Relaxed structures: P-6m2 WC(10-10) on P4mm BaTiO3(100)

2 cells of WC(10-10) on 1 of BaTiO3(100), with [1-21-3] along [010]; the film is strained by +0.2% and −2.7% in the plane and +0.7% along its normal. The learned potential PET-MAD placed the film on the substrate, for up to three pairs of terminations. DFT then relaxed up to 6 Å on each side of the interface, with the rest of the substrate held and the rest of the film rigid, and the same atoms of each slab alone.

The interface (5 Ba, 10 C, 15 O, 5 Ti and 10 W atoms), relaxed in r2SCAN+rVV10:
45
Lattice="3.9762 0 0 0 4.0379 0 0 0 44.8" pbc="T T F"
O 1.981 1.968 7.119
Ba 0.01 0.02 7.164
O 3.968 1.98 9.03
Ti 2.004 2.074 9.012
O 1.986 3.969 9.022
Ba 0.004 0.014 11.069
O 1.986 1.972 11.059
O 0 1.974 13.03
Ti 1.988 2.087 13.03
O 1.988 3.953 13.03
Ba 0 0.013 15.018
O 1.988 1.974 15.018
O 0 1.974 17.006
Ti 1.988 2.087 17.006
O 1.988 3.953 17.006
Ba 0 0.013 18.994
O 1.988 1.974 18.994
O 0.037 1.975 20.986
Ti 1.931 2.097 20.974
O 1.999 3.947 20.984
Ba 3.947 0.024 23.008
O 2.017 1.957 22.954
Ti 1.895 2.127 24.915
O 0.038 1.968 25.024
O 2.002 3.952 25.002
C 2.054 1.907 26.971
C 0.065 3.929 27.074
W 0.069 1.907 27.574
W 2.055 3.924 27.605
C 3.043 0.904 29.316
C 1.064 2.914 29.317
W 1.061 0.901 30.16
W 3.044 2.918 30.16
C 2.054 1.908 31.842
C 0.066 3.927 31.842
W 0.064 1.911 32.696
W 2.052 3.93 32.696
C 3.044 0.899 34.375
C 1.056 2.917 34.375
W 1.057 0.902 35.24
W 3.045 2.921 35.24
C 2.05 1.911 36.943
C 0.061 3.93 36.943
W 0.063 1.913 37.698
W 2.051 3.932 37.698

The strained slab of P-6m2 WC(10-10) alone (10 C and 10 W atoms), relaxed in r2SCAN+rVV10:
20
Lattice="3.9762 0 0 0 4.0379 0 0 0 24" pbc="T T F"
C 2.058 1.906 6.629
C 0.07 3.925 6.629
W 0.07 1.906 7.262
W 2.058 3.925 7.262
C 3.052 0.897 8.97
C 1.064 2.916 8.97
W 1.064 0.896 9.818
W 3.052 2.916 9.818
C 2.059 1.905 11.504
C 0.071 3.924 11.504
W 0.069 1.908 12.358
W 2.057 3.927 12.358
C 3.048 0.896 14.037
C 1.06 2.915 14.037
W 1.062 0.899 14.903
W 3.05 2.918 14.903
C 2.054 1.908 16.605
C 0.066 3.927 16.605
W 0.068 1.911 17.361
W 2.056 3.929 17.361

The interface (5 Ba, 10 C, 15 O, 5 Ti and 10 W atoms), relaxed in r2SCAN+rVV10:
45
Lattice="3.9762 0 0 0 4.0379 0 0 0 44.8" pbc="T T F"
O 0.096 1.929 6.573
O 2.035 3.887 6.595
Ti 1.912 2.096 6.705
Ba 3.957 0.009 8.506
O 2.011 1.966 8.585
O 0.048 1.962 10.573
Ti 1.919 2.101 10.591
O 2.007 3.935 10.575
Ba 0 0.013 12.559
O 1.988 1.974 12.559
O 0 1.974 14.547
Ti 1.988 2.087 14.547
O 1.988 3.953 14.547
Ba 0 0.013 16.535
O 1.988 1.974 16.535
O 0 1.974 18.523
Ti 1.988 2.087 18.523
O 1.988 3.953 18.523
O 1.988 1.987 20.466
Ba 3.974 4.024 20.516
O 1.986 0.012 22.53
O 0 2.011 22.517
Ti 1.981 1.937 22.581
O 1.986 2.01 24.426
Ba 3.972 3.986 24.482
C 3.937 1.984 27.437
C 1.948 4.003 27.436
W 1.948 1.984 28.087
W 3.936 4.003 28.113
C 0.957 0.977 29.806
C 2.939 2.99 29.806
W 2.942 0.974 30.655
W 0.954 2.993 30.655
C 3.937 1.982 32.342
C 1.948 4.001 32.342
W 1.947 1.985 33.196
W 3.935 4.004 33.196
C 0.95 0.973 34.875
C 2.938 2.992 34.875
W 2.939 0.977 35.74
W 0.951 2.996 35.74
C 3.932 1.986 37.443
C 1.944 4.005 37.443
W 1.946 1.988 38.198
W 3.934 4.007 38.198

The slab of P4mm BaTiO3(100) alone (5 Ba, 15 O and 5 Ti atoms), relaxed in r2SCAN+rVV10:
25
Lattice="3.9762 0 0 0 4.0379 0 0 0 32" pbc="T T F"
O 0.096 1.929 7.071
O 2.035 3.887 7.093
Ti 1.912 2.096 7.203
Ba 3.957 0.009 9.004
O 2.011 1.966 9.083
O 0.048 1.962 11.071
Ti 1.919 2.101 11.088
O 2.007 3.935 11.073
Ba 0 0.013 13.056
O 1.988 1.974 13.056
O 0 1.974 15.045
Ti 1.988 2.087 15.045
O 1.988 3.953 15.045
Ba 0 0.013 17.033
O 1.988 1.974 17.033
O 0 1.974 19.021
Ti 1.988 2.087 19.021
O 1.988 3.953 19.021
Ba 0.002 0.01 20.981
O 1.986 1.975 20.998
O 3.969 1.987 23.02
Ti 2.003 2.067 23.04
O 1.987 3.976 23.026
Ba 0.007 0.013 24.885
O 1.984 1.974 24.935
